Relaxed structures from a DFT study of interstitial H near the interface of amorphous SiO2 on amorphous InGaZnO4 (model 2)

They can include metastable forms and reference structures, such as a clean host or a free molecule. Learned potentials proposed many of the starting structures, and made any amorphous part.

A periodic cell (Ga20HIn20O150Si35Zn20, charge +1), relaxed in r2SCAN:
246
Lattice="11 0 0 0 11 0 0 0 26.7144" pbc="T T T"
In 8.417 5.817 0.104
In 10.993 9.032 0.051
Zn 9.026 1.159 0.227
O 6.991 1.471 0.155
O 3.523 9.041 0.159
O 7.246 3.973 0.541
Zn 10.731 3.517 0.601
O 6.711 6.925 0.751
O 6.78 9.495 0.908
Zn 5.89 0.19 0.955
O 9.739 10.538 0.984
Ga 2.546 10.51 1.097
Zn 2.663 7.55 1.234
O 9.724 7.79 1.268
Zn 2.362 2.539 1.708
O 3.954 6.226 1.694
O 4.23 0.05 1.783
O 9.556 2.409 1.8
O 1.439 9.169 1.813
O 1.03 4.072 2.005
O 9.087 5.325 2.098
O 1.624 0.84 2.151
In 8.483 9.215 2.243
Zn 10.712 6.56 2.34
Zn 10.568 0.707 2.431
In 7.892 3.436 2.565
In 5.717 6.656 2.587
O 3.506 3.297 2.998
O 1.485 6.826 2.953
In 2.828 5.226 3.175
O 6.61 1.989 3.346
Ga 4.568 10.25 3.442
O 7.466 7.635 3.455
O 8.946 10.787 3.533
O 6.751 5.062 3.639
Ga 1.64 8.586 3.628
O 3.546 8.739 3.705
In 0.046 3.578 3.759
Ga 8.492 5.984 3.824
O 6.363 10.171 3.765
Zn 4.828 2.373 4.005
Zn 1.925 0.814 4.231
O 0.165 1.617 4.253
Ga 7.372 0.646 4.39
O 9.144 4.064 4.387
O 4.433 6.238 4.427
O 10.06 6.756 4.413
O 3.861 0.609 4.473
O 0.93 9.999 4.622
Zn 10.095 0.079 5.137
O 1.535 4.617 5.068
Zn 6.883 8.673 5.112
Ga 5.735 5.13 5.318
Ga 3.728 7.699 5.455
O 8.617 1.31 5.629
O 4.585 3.617 5.601
O 1.806 7.77 5.552
O 5.022 9.001 5.981
Ga 2.769 3.576 6.093
In 0.272 6.324 6.059
O 6.657 6.736 6.128
O 8.288 9.563 6.128
O 6.153 0.959 6.233
O 2.382 1.757 6.281
In 9.005 3.215 6.361
O 7.046 4.226 6.406
In 4.282 0.072 6.495
Ga 1.101 9.461 6.462
O 10.971 10.933 6.931
O 9.565 5.3 7.068
O 3.98 6.665 7.056
Zn 6.117 2.687 7.229
Zn 7.825 0.365 7.265
O 10.87 2.969 7.331
Ga 7.75 5.794 7.3
O 2.686 9.881 7.285
Ga 0.888 1.448 7.385
Zn 5.573 7.741 7.489
O 10.889 8.304 7.468
Ga 9.083 8.853 7.58
O 2.795 4.058 7.863
O 8.024 2.251 8.103
O 1.094 6.09 8.166
Ga 2.978 5.87 8.337
O 8.278 7.391 8.37
Zn 10.956 4.504 8.473
O 4.433 0.601 8.593
O 8.378 10.116 8.807
Zn 3.329 2.458 8.851
O 5.399 3.061 8.986
O 7.132 5.301 9.05
O 1.64 1.419 9.074
O 5.443 8.703 9.074
Ga 0.678 7.78 9.221
In 3.576 9.696 9.166
O 2.577 7.771 9.625
Ga 8.599 2.689 9.766
Ga 8.684 6.16 9.793
Ga 5.631 4.639 9.901
O 4.081 5.674 9.854
O 9.497 4.384 9.998
Zn 9.839 10.585 10.03
O 0.433 9.487 10.093
O 9.954 1.515 10.166
O 10.423 6.89 10.288
In 7.081 8.946 10.281
In 5.311 1.344 10.398
Ga 0.681 2.038 10.491
O 3.691 2.594 10.844
O 1.125 3.843 10.765
O 7.359 2.151 11.079
Ga 3.678 7.088 11.143
O 3.499 10.578 11.065
O 7.939 7.115 11.203
O 6.124 10.614 11.321
Zn 10.852 5.152 11.381
Ga 2.811 3.946 11.614
O 8.748 9.727 11.561
O 5.909 4.726 11.737
In 1.578 10.088 11.725
O 5.323 7.821 11.837
O 0.885 1.081 12.032
O 2.961 5.713 12.264
In 9.659 7.938 12.327
In 7.681 0.422 12.422
O 2.757 8.319 12.384
Zn 6.913 3.364 12.661
In 4.507 9.637 12.685
In 6.7 6.383 12.769
O 10.838 6.266 12.899
Zn 1.509 7.082 13.251
O 0.297 9.055 13.308
O 2.636 3.417 13.383
O 6.18 1.809 13.479
O 8.094 4.672 13.53
O 8.978 0.84 13.871
In 1.349 1.784 13.877
O 8.188 7.495 13.884
O 2.28 10.681 13.851
O 10.485 3.502 13.952
H 0.118 4.239 13.991
O 5.535 10.47 14.231
In 3.483 5.059 14.279
O 5.285 6.206 14.408
Si 1.057 9.861 14.523
Si 9.103 4.135 14.689
Si 5.589 0.995 14.763
O 0.091 0.037 15.089
O 2.161 6.458 15.126
Si 9.455 0.041 15.163
O 4.136 1.575 15.225
O 8.864 9.551 15.231
Si 8.133 8.135 15.376
O 8.246 3.056 15.512
O 4 8.219 15.598
O 1.679 2.515 15.712
Si 5.282 7.237 15.699
O 1.429 8.884 15.735
O 9.733 5.148 15.793
O 6.562 8.177 15.764
O 6.543 1.174 16.076
Si 2.514 7.746 16.077
Si 3.188 2.449 16.189
O 3.896 4.01 16.189
O 9.106 0.784 16.542
Si 7.922 1.873 16.564
O 8.824 7.365 16.604
O 5.106 6.243 16.964
Si 9.326 5.937 17.157
Si 4.645 4.784 17.471
O 3.172 1.973 17.711
O 2.547 7.54 17.659
O 5.889 3.913 17.928
O 8.175 5.13 17.952
O 7.939 2.455 18.063
O 10.519 6.216 18.203
O 0.746 0.812 18.432
Si 7.376 3.873 18.578
O 3.603 4.893 18.668
Si 2.013 1.798 18.827
Si 2.567 7.952 19.23
O 1.398 3.22 19.278
O 9.864 9.798 19.276
O 2.977 9.491 19.476
Si 10.847 0.079 19.587
Si 10.842 6.582 19.761
O 1.118 7.564 19.802
O 2.886 1.111 20.007
O 3.637 7.082 20.051
O 7.376 3.903 20.182
Si 3.782 5.489 20.18
O 9.912 1.166 20.366
O 0.118 5.175 20.532
O 9.676 7.457 20.481
Si 9.278 9.023 20.628
Si 2.548 10.632 20.559
Si 1.252 4.018 20.684
O 5.251 5.261 20.728
O 0.951 10.539 20.656
O 7.684 9.086 20.975
O 2.646 4.766 21.06
Si 6.474 4.476 21.406
Si 9.376 0.625 21.81
O 0.979 2.882 21.8
O 7.754 0.575 21.907
O 9.808 10.015 21.855
O 3.179 10.5 22.008
Si 7.226 10.047 22.234
O 5.839 3.264 22.258
O 7.306 5.503 22.295
O 5.636 9.9 22.329
O 10.025 1.547 22.961
Si 4.392 10.628 23.044
Si 0.454 2.283 23.197
O 4.869 1.121 23.418
O 9.603 5.009 23.415
O 8.799 7.431 23.376
Si 8.247 5.907 23.544
Si 5.296 2.652 23.63
O 7.831 9.765 23.722
O 1.381 1.231 24.034
O 3.941 3.387 24.196
O 0.466 3.498 24.245
O 0.93 6.025 24.282
Si 8.86 8.697 24.387
O 3.882 9.93 24.398
Si 10.767 4.913 24.506
O 6.457 2.857 24.757
O 3.207 7.357 24.808
O 10.304 9.195 24.833
O 7.554 5.667 24.953
Si 2.046 6.385 25.396
Si 3.995 8.662 25.38
O 5.576 8.322 25.451
Si 1.209 1.27 25.659
Si 3.458 3.541 25.728
O 8.156 8.218 25.799
O 2.738 4.971 25.93
O 10.235 4.926 26.06
O 10.79 1.833 26.203
O 2.383 2.367 26.264
O 1.537 10.808 26.261
Si 6.371 2.935 26.377
Si 6.729 8.265 26.547
O 1.293 7.158 26.602
O 4.761 3.198 26.68

A periodic cell (Ga20HIn20O150Si35Zn20, charge -1), relaxed in r2SCAN:
246
Lattice="11 0 0 0 11 0 0 0 26.7144" pbc="T T T"
In 10.985 9.021 0.03
O 7.019 1.522 0.125
O 3.505 9.042 0.138
In 8.468 5.901 0.19
Zn 9.037 1.163 0.254
Zn 10.7 3.538 0.634
O 7.268 4.037 0.568
O 6.681 6.979 0.696
O 6.763 9.566 0.887
Zn 5.924 0.3 1.036
O 9.746 10.525 0.988
Ga 2.536 10.508 1.105
Zn 2.615 7.548 1.23
O 9.707 7.75 1.212
Zn 2.305 2.525 1.73
O 3.904 6.232 1.668
O 4.232 0.043 1.784
O 9.536 2.403 1.822
O 1.449 9.154 1.818
O 0.994 4.043 2.039
O 1.609 0.819 2.165
O 9.059 5.333 2.185
In 8.461 9.204 2.217
Zn 10.544 0.687 2.484
In 5.69 6.643 2.525
Zn 10.607 6.575 2.47
In 7.872 3.442 2.577
O 3.553 3.322 2.869
O 1.442 6.822 2.943
In 2.789 5.213 3.163
O 6.577 1.905 3.26
O 7.429 7.661 3.324
Ga 4.566 10.241 3.438
O 6.628 4.948 3.468
O 8.925 10.751 3.543
Ga 1.666 8.554 3.658
O 3.574 8.726 3.743
In 10.96 3.588 3.789
O 6.34 10.131 3.822
Zn 4.78 2.328 3.932
Ga 8.324 6.014 4.029
Zn 1.883 0.815 4.292
O 0.119 1.611 4.254
Ga 7.336 0.63 4.405
O 4.431 6.211 4.395
O 10.002 6.749 4.433
O 3.83 0.578 4.486
O 9.053 4.05 4.452
O 0.905 9.978 4.6
O 1.49 4.621 5.028
Zn 6.958 8.602 5.143
Zn 10.036 0.02 5.195
Ga 5.721 5.01 5.173
O 4.508 3.574 5.49
O 7.082 6.484 5.55
Ga 3.785 7.656 5.471
O 8.594 1.296 5.631
O 1.859 7.74 5.553
Ga 2.734 3.616 6.07
In 0.197 6.369 6.083
O 5.112 8.91 6.089
O 6.162 0.918 6.173
O 8.34 9.516 6.21
O 2.33 1.814 6.256
In 8.944 3.189 6.421
O 6.902 4.144 6.426
Ga 1.063 9.476 6.435
In 4.33 10.989 6.492
O 10.992 10.982 6.947
O 4.107 6.629 7.04
O 9.436 5.289 7.12
Zn 6.093 2.571 7.235
Ga 7.616 5.765 7.218
O 2.652 9.938 7.231
Zn 7.826 0.245 7.267
O 10.815 8.318 7.268
Ga 0.894 1.489 7.403
O 10.81 2.969 7.408
Zn 5.486 7.831 7.74
Ga 8.888 8.589 7.746
O 2.77 4.211 7.802
O 7.374 7.48 8.028
O 7.993 2.156 8.136
O 0.94 6.03 8.126
Ga 2.892 6.052 8.306
Zn 10.819 4.516 8.539
O 4.692 0.242 8.564
O 5.284 2.978 8.927
O 8.213 9.983 8.892
Zn 3.225 2.788 8.968
O 7.189 5.112 9.009
O 1.735 1.488 9.079
Ga 0.472 7.774 9.081
O 2.357 7.753 9.247
In 3.37 9.687 9.189
O 9.648 7.369 9.253
O 5.038 8.375 9.568
O 4.158 5.734 9.713
Ga 8.585 2.599 9.801
Ga 5.606 4.573 9.841
Ga 8.569 6.005 9.878
Zn 9.702 10.533 10.042
O 10.002 1.459 10.139
O 9.479 4.322 10.151
O 0.3 9.419 10.165
In 5.153 1.242 10.351
In 6.912 8.906 10.429
Ga 0.724 1.99 10.531
O 3.752 2.723 10.89
O 1.115 3.773 10.917
Ga 4.05 7.142 11.004
O 3.413 10.742 11.022
O 7.337 2.098 11.092
O 7.907 7.058 11.235
O 6.014 10.631 11.379
O 6.006 4.78 11.63
O 8.609 9.759 11.619
Ga 2.832 4.008 11.73
O 10.886 6.54 11.704
In 1.53 10.111 11.722
Zn 10.614 4.649 11.87
O 2.831 8.316 11.911
O 0.909 1.1 12.133
O 3.215 5.761 12.149
O 5.475 7.914 12.099
In 9.606 8.052 12.28
In 7.551 0.411 12.548
Zn 6.883 3.39 12.584
Zn 1.55 7.001 12.601
In 4.392 9.703 12.745
In 6.698 6.352 12.892
O 0.342 8.967 13.24
O 2.562 3.564 13.49
O 6.235 1.907 13.555
O 10.384 3.641 13.604
O 8.031 4.703 13.572
O 9.086 0.741 13.828
O 2.485 10.3 13.782
In 0.975 2.198 13.857
O 8.362 7.404 13.901
H 1.377 6.282 14.04
O 5.684 10.533 14.163
In 3.058 5.365 14.415
O 5.163 6.177 14.411
Si 1.175 9.676 14.488
Si 9.171 4.151 14.607
Si 5.643 1.029 14.79
O 0.228 10.908 15.019
Si 9.588 10.959 15.124
O 4.152 1.491 15.217
O 8.932 9.497 15.249
Si 8.198 8.08 15.368
O 8.436 3.01 15.474
O 6.605 8.113 15.638
O 1.658 2.468 15.714
O 9.813 5.144 15.745
Si 5.289 7.197 15.684
O 4.039 8.234 15.653
O 1.435 8.65 15.689
O 6.633 1.19 16.081
Si 3.204 2.451 16.102
O 3.976 3.951 16.127
O 2.504 6.222 16.226
Si 2.629 7.8 16.392
O 9.229 0.743 16.49
Si 8.05 1.847 16.521
O 8.826 7.318 16.634
O 5.264 6.222 16.983
Si 9.411 5.903 17.138
Si 4.694 4.758 17.389
O 3.18 1.969 17.634
O 5.956 3.895 17.892
O 2.734 8.29 17.915
O 8.03 2.424 18.027
O 8.304 5.061 17.959
O 10.592 6.253 18.193
O 0.795 0.78 18.433
Si 7.433 3.832 18.547
O 3.68 4.859 18.627
Si 2.054 1.803 18.762
O 1.388 3.2 19.242
O 9.989 9.793 19.317
Si 2.677 8.087 19.501
Si 10.903 0.123 19.626
Si 10.907 6.597 19.758
O 2.968 1.163 19.932
O 1.202 7.551 19.878
Si 3.834 5.427 20.136
O 3.726 7.024 20.077
O 7.42 3.861 20.164
O 3.122 9.476 20.168
O 9.884 1.185 20.329
O 0.146 5.171 20.514
O 9.728 7.47 20.481
Si 1.268 3.999 20.648
Si 9.317 9.033 20.634
O 5.276 5.162 20.745
O 0.991 10.757 20.791
Si 2.596 10.857 20.791
O 7.706 9.109 20.938
O 2.674 4.723 21.008
Si 6.516 4.399 21.404
Si 9.36 0.653 21.78
O 0.984 2.879 21.784
O 7.739 0.596 21.851
O 9.812 10.046 21.857
O 3.227 0.122 22.225
Si 7.199 10.074 22.182
O 5.905 3.159 22.253
O 7.304 5.429 22.343
O 5.593 9.98 22.27
O 9.992 1.587 22.928
Si 0.436 2.292 23.183
Si 4.472 10.751 23.153
O 8.751 7.46 23.342
O 9.618 5.049 23.421
Si 8.249 5.921 23.568
Si 5.422 2.666 23.698
O 7.805 9.792 23.666
O 5.18 1.074 23.751
O 1.322 1.225 24.036
O 4.001 3.341 24.181
O 0.451 3.503 24.231
O 0.954 6.014 24.26
O 3.837 9.897 24.349
Si 8.838 8.73 24.353
Si 10.774 4.925 24.516
O 6.571 3.053 24.776
O 3.24 7.336 24.791
O 10.296 9.2 24.795
O 7.621 5.741 25.011
Si 2.07 6.373 25.374
O 5.579 8.384 25.412
Si 3.988 8.663 25.367
Si 1.196 1.277 25.664
Si 3.487 3.516 25.711
O 8.141 8.322 25.78
O 2.762 4.95 25.887
O 10.253 4.939 26.069
O 10.79 1.853 26.224
O 2.4 2.354 26.235
O 1.523 10.812 26.262
Si 6.422 3.008 26.391
Si 6.716 8.335 26.528
O 1.301 7.164 26.553
O 4.795 3.196 26.658

A periodic cell (Ga20HIn20O150Si35Zn20, charge -1), relaxed in r2SCAN:
246
Lattice="11 0 0 0 11 0 0 0 26.7144" pbc="T T T"
In 0.021 9.025 0.031
O 6.982 1.46 0.134
In 8.42 5.819 0.094
O 3.53 9.054 0.139
Zn 9.01 1.14 0.199
O 7.225 3.984 0.538
Zn 10.698 3.508 0.663
O 6.713 6.943 0.73
O 6.831 9.523 0.881
O 9.763 10.525 0.934
Zn 5.927 0.214 1.058
Ga 2.552 10.53 1.09
O 9.754 7.768 1.23
Zn 2.688 7.578 1.26
O 9.483 2.373 1.74
O 3.984 6.246 1.69
O 4.228 0.046 1.792
Zn 2.302 2.582 1.771
O 1.447 9.19 1.804
O 1.615 0.852 2.122
O 0.955 4.08 2.089
O 9.066 5.335 2.073
In 8.533 9.205 2.215
Zn 10.743 6.516 2.307
Zn 10.556 0.744 2.407
In 7.9 3.462 2.568
In 5.744 6.669 2.594
O 1.514 6.852 2.922
O 3.525 3.344 2.968
In 2.871 5.274 3.215
O 6.572 1.999 3.261
O 7.494 7.661 3.424
Ga 4.553 10.275 3.475
O 8.952 10.821 3.46
Ga 1.63 8.604 3.634
O 6.763 5.085 3.663
O 3.533 8.768 3.695
O 6.362 10.204 3.709
Ga 8.508 6.004 3.829
Zn 4.822 2.416 4.021
In 0.109 3.631 3.962
Zn 1.912 0.818 4.214
O 0.164 1.626 4.204
Ga 7.377 0.675 4.304
O 10.106 6.776 4.333
O 9.134 4.108 4.365
O 4.459 6.302 4.425
O 3.84 0.648 4.472
O 0.895 10.026 4.604
Zn 10.046 0.124 5.126
O 1.626 4.713 5.064
Zn 6.892 8.697 5.088
Ga 5.765 5.218 5.372
O 8.575 1.409 5.52
O 1.814 7.827 5.535
Ga 3.744 7.76 5.47
O 4.609 3.688 5.577
O 5.037 9.085 5.939
O 8.343 9.652 5.992
Ga 2.818 3.663 6.127
In 0.237 6.456 6.068
O 6.699 6.784 6.09
O 6.104 1.028 6.229
O 2.409 1.842 6.268
In 8.903 3.321 6.357
In 4.243 0.153 6.529
O 6.999 4.324 6.548
Ga 1.064 9.536 6.461
O 10.978 0.043 6.901
O 10.919 3.142 6.933
O 9.519 5.469 6.989
O 4.041 6.743 7.05
Zn 7.807 0.403 7.176
Ga 0.851 1.599 7.296
Zn 6.089 2.719 7.291
O 2.666 9.908 7.264
O 10.829 8.362 7.411
Ga 7.754 5.928 7.465
Zn 5.645 7.862 7.486
Ga 9.009 8.89 7.504
O 2.845 4.173 7.88
O 8.011 2.212 8.017
O 1.104 6.159 8.103
Zn 10.98 4.557 8.309
O 7.926 7.646 8.29
Ga 3.021 6.003 8.364
O 4.289 0.717 8.61
O 8.43 10.22 8.702
Zn 3.29 2.563 8.901
O 1.469 1.756 9.02
O 5.373 8.864 9.047
O 5.455 3.083 9.074
O 7.279 5.304 9.22
Ga 0.638 7.774 9.234
In 3.477 9.75 9.187
O 9.634 4.135 9.588
O 2.581 7.718 9.58
Ga 8.572 2.615 9.689
O 4.196 5.754 9.833
Zn 9.962 10.53 9.894
Ga 5.694 4.667 9.986
O 0.634 9.561 10.001
In 7.162 8.906 10.109
O 9.876 1.429 10.201
O 10.273 7.042 10.206
Ga 8.843 5.776 10.263
In 5.224 1.357 10.472
Ga 0.518 2.189 10.52
O 3.649 2.72 10.854
O 7.383 2.196 11.087
O 0.946 3.911 11.081
Ga 3.671 7.107 11.128
O 3.512 10.711 11.062
O 7.887 7.186 11.204
O 6.184 10.609 11.242
O 8.842 9.756 11.411
Ga 2.697 3.98 11.704
O 5.958 4.727 11.831
H 8.966 4.972 11.751
O 5.297 7.813 11.8
In 1.58 10.24 11.8
O 0.845 1.189 12.011
In 7.804 0.43 12.281
Zn 10.589 4.716 12.291
O 2.962 5.773 12.263
In 9.651 7.981 12.268
O 2.768 8.44 12.329
In 4.605 9.657 12.558
Zn 6.964 3.363 12.768
In 6.669 6.446 12.768
O 10.867 6.463 12.967
Zn 1.527 7.238 13.23
O 0.28 9.185 13.298
O 6.186 1.719 13.384
O 2.658 3.485 13.476
O 10.365 3.295 13.723
In 1.136 2.01 13.89
O 8.175 7.441 13.878
O 2.092 10.932 13.925
O 7.989 4.466 13.98
O 8.44 0.012 14.124
In 3.473 5.169 14.288
O 5.315 10.451 14.255
O 5.256 6.336 14.424
Si 0.944 10.009 14.563
Si 5.521 0.982 14.683
Si 9.232 3.811 14.797
O 4.108 1.681 15.113
O 2.195 6.606 15.099
O 10.844 0.031 15.189
Si 9.283 10.576 15.386
Si 8.166 7.818 15.453
O 9.26 8.978 15.647
O 8.642 2.587 15.68
Si 5.293 7.337 15.734
O 4.034 8.345 15.704
O 1.454 9.027 15.734
O 1.639 2.576 15.768
O 6.622 8.22 15.797
O 9.988 4.772 15.901
O 6.41 1.199 16.03
Si 3.179 2.504 16.119
Si 2.52 7.876 16.066
O 3.923 4.063 16.177
Si 7.853 1.561 16.637
O 8.465 6.697 16.563
O 8.752 0.232 16.76
O 5.088 6.317 16.982
Si 9.441 5.581 17.187
Si 4.748 4.806 17.419
O 3.221 1.978 17.641
O 2.48 7.58 17.642
O 6.094 4.029 17.752
O 7.742 2.132 18.146
O 10.555 6.282 18.142
O 8.601 4.639 18.19
O 0.775 0.821 18.394
Si 7.421 3.636 18.6
Si 2.06 1.809 18.747
O 3.783 4.794 18.692
O 1.437 3.221 19.235
Si 2.569 7.954 19.206
O 9.921 9.793 19.261
O 2.996 9.486 19.478
Si 10.882 0.094 19.553
Si 10.86 6.585 19.714
O 1.142 7.558 19.832
O 2.93 1.122 19.935
O 3.67 7.066 19.966
O 7.217 3.712 20.19
Si 3.837 5.483 20.161
O 9.93 1.17 20.331
O 0.127 5.163 20.471
O 9.693 7.455 20.451
Si 2.583 10.662 20.521
Si 1.276 4.021 20.635
Si 9.314 9.025 20.601
O 0.985 10.588 20.641
O 5.265 5.324 20.835
O 2.658 4.788 21.012
O 7.718 9.101 20.95
Si 6.442 4.408 21.422
Si 9.412 0.629 21.782
O 1.014 2.896 21.772
O 9.843 10.019 21.83
O 7.79 0.581 21.898
O 3.225 10.561 21.969
Si 7.262 10.053 22.218
O 5.751 3.235 22.282
O 7.386 5.369 22.273
O 5.67 9.915 22.32
O 10.064 1.558 22.925
Si 4.41 10.617 23.038
Si 0.495 2.29 23.174
O 8.77 7.405 23.331
O 9.665 5.012 23.419
O 4.882 1.086 23.499
Si 8.28 5.861 23.524
Si 5.264 2.635 23.673
O 7.874 9.757 23.698
O 1.398 1.229 24.024
O 3.905 3.359 24.229
O 0.514 3.497 24.231
O 0.971 6.014 24.305
O 3.849 9.863 24.335
Si 8.878 8.659 24.358
Si 10.81 4.902 24.526
O 6.442 2.879 24.767
O 3.262 7.308 24.834
O 10.336 9.117 24.796
O 7.584 5.634 24.932
Si 2.079 6.369 25.428
O 5.602 8.364 25.434
Si 4.011 8.649 25.374
Si 1.201 1.271 25.655
Si 3.445 3.516 25.769
O 8.167 8.198 25.769
O 2.743 4.953 25.979
O 10.257 4.907 26.068
O 10.779 1.836 26.179
O 1.54 10.805 26.241
O 2.362 2.359 26.283
Si 6.364 2.929 26.392
Si 6.751 8.287 26.537
O 1.325 7.163 26.612
O 4.754 3.169 26.699

A periodic cell (Ga20HIn20O150Si35Zn20, charge -1), relaxed in r2SCAN:
246
Lattice="11 0 0 0 11 0 0 0 26.7144" pbc="T T T"
In 8.406 5.786 0.095
In 10.998 9.036 0.072
Zn 9.029 1.156 0.239
O 6.991 1.447 0.156
O 3.527 9.047 0.165
O 7.251 3.955 0.538
Zn 10.724 3.516 0.625
O 6.715 6.912 0.744
O 6.81 9.495 0.902
O 9.751 10.545 0.993
Zn 5.92 0.192 1.05
Ga 2.548 10.521 1.121
Zn 2.656 7.559 1.247
O 9.73 7.809 1.291
Zn 2.353 2.548 1.737
O 3.957 6.235 1.675
O 4.229 0.052 1.807
O 9.526 2.408 1.777
O 1.433 9.178 1.811
O 1.015 4.067 2.022
O 9.077 5.326 2.089
O 1.625 0.851 2.162
In 8.492 9.233 2.274
Zn 10.698 6.56 2.364
Zn 10.562 0.734 2.454
In 7.887 3.434 2.591
In 5.712 6.661 2.588
O 3.563 3.341 2.926
O 1.488 6.836 2.923
In 2.837 5.244 3.188
O 6.586 1.992 3.345
O 7.464 7.642 3.443
Ga 4.551 10.265 3.483
O 8.925 10.84 3.525
O 6.742 5.068 3.633
Ga 1.62 8.589 3.643
O 3.525 8.756 3.692
O 6.358 10.198 3.737
In 0.057 3.622 3.813
Ga 8.479 5.983 3.834
Zn 4.803 2.397 4.024
O 0.142 1.644 4.235
Zn 1.903 0.843 4.296
Ga 7.345 0.673 4.438
O 9.13 4.073 4.394
O 4.428 6.268 4.401
O 10.063 6.735 4.403
O 3.851 0.632 4.504
O 0.901 10.022 4.605
O 1.54 4.656 5.057
Zn 6.875 8.68 5.104
Zn 10.058 0.093 5.152
Ga 5.71 5.149 5.326
Ga 3.708 7.723 5.452
O 1.786 7.784 5.522
O 8.618 1.366 5.645
O 4.541 3.659 5.573
O 5.026 9.024 5.942
O 8.323 9.574 6.033
Ga 2.749 3.643 6.138
In 0.22 6.359 6.122
O 6.633 6.738 6.097
O 6.168 0.979 6.226
O 2.329 1.828 6.252
In 9.018 3.27 6.418
O 7.014 4.229 6.399
In 4.301 0.08 6.529
Ga 1.071 9.501 6.455
O 10.98 0.001 6.914
O 3.974 6.673 7.014
O 9.517 5.328 7.092
O 2.683 9.882 7.235
Zn 7.855 0.427 7.291
Zn 6.141 2.699 7.285
Ga 7.707 5.806 7.315
Ga 0.875 1.516 7.409
O 10.881 3.058 7.397
O 10.835 8.323 7.373
Zn 5.56 7.754 7.483
Ga 9.018 8.851 7.541
O 2.8 4.153 7.888
O 8.034 2.305 8.134
O 1.031 6.106 8.148
O 8.159 7.423 8.321
Ga 2.947 6 8.367
O 4.383 0.63 8.585
Zn 10.982 4.528 8.685
O 8.359 10.158 8.719
Zn 3.325 2.562 8.887
O 5.376 3.073 9.004
O 5.388 8.765 9.027
O 1.655 1.498 9.074
O 7.157 5.265 9.056
Ga 0.636 7.852 9.187
In 3.491 9.712 9.175
O 2.542 7.734 9.477
Ga 8.581 2.718 9.827
O 4.143 5.773 9.817
Ga 8.675 6.208 9.81
Ga 5.624 4.657 9.927
O 0.524 9.645 9.87
Zn 9.817 10.587 9.977
O 9.471 4.413 10.136
O 9.956 1.531 10.162
O 10.281 7.134 10.182
In 6.977 8.985 10.294
In 5.218 1.336 10.448
Ga 0.676 2.057 10.507
O 1.038 3.873 10.816
O 3.686 2.687 10.865
O 7.336 2.171 11.102
O 3.462 10.583 11.054
Ga 3.643 7.05 11.164
O 7.845 7.162 11.163
O 6.05 10.648 11.309
O 8.649 9.782 11.422
Ga 2.697 3.891 11.741
O 5.929 4.759 11.74
In 1.497 10.18 11.677
Zn 10.569 4.686 11.923
O 5.232 7.868 11.904
O 1.02 1.218 12.075
In 9.67 8.022 12.204
O 2.574 8.211 12.195
O 3.002 5.651 12.296
In 7.609 0.4 12.431
Zn 6.915 3.399 12.68
O 10.762 6.329 12.8
In 6.682 6.439 12.766
In 4.264 9.607 12.813
O 0.022 9.479 12.969
Zn 1.41 7.089 13.31
O 6.164 1.845 13.488
O 2.555 3.418 13.515
O 8.1 4.741 13.518
O 10.346 3.435 13.605
O 2.354 10.293 13.728
O 8.974 0.734 13.844
O 8.188 7.587 13.805
In 0.927 2.021 13.942
O 5.582 10.467 14.16
In 3.441 5.106 14.323
O 5.321 6.175 14.43
H 0.58 8.112 14.517
Si 1.038 9.608 14.462
Si 9.177 4.074 14.56
Si 5.601 0.973 14.745
O 0.173 10.955 15.01
Si 9.543 10.969 15.119
O 4.139 1.504 15.231
O 2.275 6.588 15.21
Si 8.233 8.075 15.344
O 8.933 9.507 15.347
O 8.258 3.03 15.403
Si 5.374 7.179 15.734
O 4.178 8.255 15.655
O 1.617 2.416 15.786
O 9.882 4.944 15.763
O 6.701 8.042 15.865
O 6.592 1.132 16.041
O 1.738 9.196 15.965
Si 3.155 2.379 16.147
Si 2.653 7.9 16.14
O 3.869 3.953 16.185
O 9.208 0.805 16.463
Si 7.984 1.849 16.464
O 9.019 7.224 16.458
O 5.145 6.162 16.976
Si 9.427 5.798 17.065
Si 4.643 4.712 17.453
O 3.192 1.931 17.692
O 2.73 7.531 17.708
O 5.888 3.84 17.927
O 8.194 5.082 17.85
O 7.987 2.428 17.977
O 10.553 6.082 18.196
O 0.759 0.766 18.425
Si 7.404 3.83 18.5
O 3.62 4.852 18.673
Si 2.03 1.755 18.791
O 1.404 3.172 19.264
Si 2.621 7.915 19.261
O 9.877 9.756 19.277
Si 10.868 0.033 19.573
O 3.047 9.441 19.565
Si 10.88 6.53 19.722
O 1.126 7.551 19.737
O 2.892 1.083 19.994
O 7.425 3.877 20.118
Si 3.809 5.42 20.185
O 3.611 7.01 20.152
O 9.932 1.115 20.363
O 0.195 5.157 20.547
O 9.706 7.403 20.452
Si 9.302 8.966 20.619
Si 2.567 10.615 20.575
Si 1.289 3.96 20.673
O 5.293 5.214 20.71
O 0.969 10.496 20.651
O 7.706 9.027 20.977
O 2.708 4.645 21.073
Si 6.534 4.437 21.356
Si 9.399 0.572 21.802
O 0.977 2.829 21.787
O 7.775 0.523 21.893
O 9.825 9.959 21.854
O 3.183 10.536 22.04
O 5.915 3.236 22.245
O 7.363 5.472 22.249
Si 7.24 10 22.223
O 5.645 9.876 22.315
O 10.033 1.5 22.959
Si 4.419 10.624 23.048
Si 0.459 2.248 23.191
O 4.927 1.108 23.413
O 9.632 4.986 23.403
O 8.828 7.405 23.37
Si 8.274 5.879 23.52
Si 5.347 2.643 23.618
O 7.835 9.724 23.716
O 1.384 1.205 24.037
O 3.985 3.375 24.177
O 0.481 3.476 24.227
O 0.951 6.005 24.28
Si 8.875 8.667 24.388
O 3.914 9.932 24.406
Si 10.789 4.892 24.503
O 6.496 2.842 24.756
O 3.219 7.366 24.806
O 10.311 9.178 24.843
O 7.567 5.636 24.923
Si 2.065 6.382 25.394
Si 4.008 8.666 25.393
O 5.588 8.317 25.462
Si 1.22 1.269 25.665
Si 3.481 3.528 25.709
O 8.166 8.181 25.792
O 2.772 4.966 25.903
O 10.241 4.909 26.049
O 10.801 1.835 26.203
O 2.397 2.368 26.241
O 1.551 10.811 26.27
Si 6.385 2.91 26.378
O 1.304 7.151 26.593
Si 6.746 8.259 26.556
O 4.777 3.179 26.66
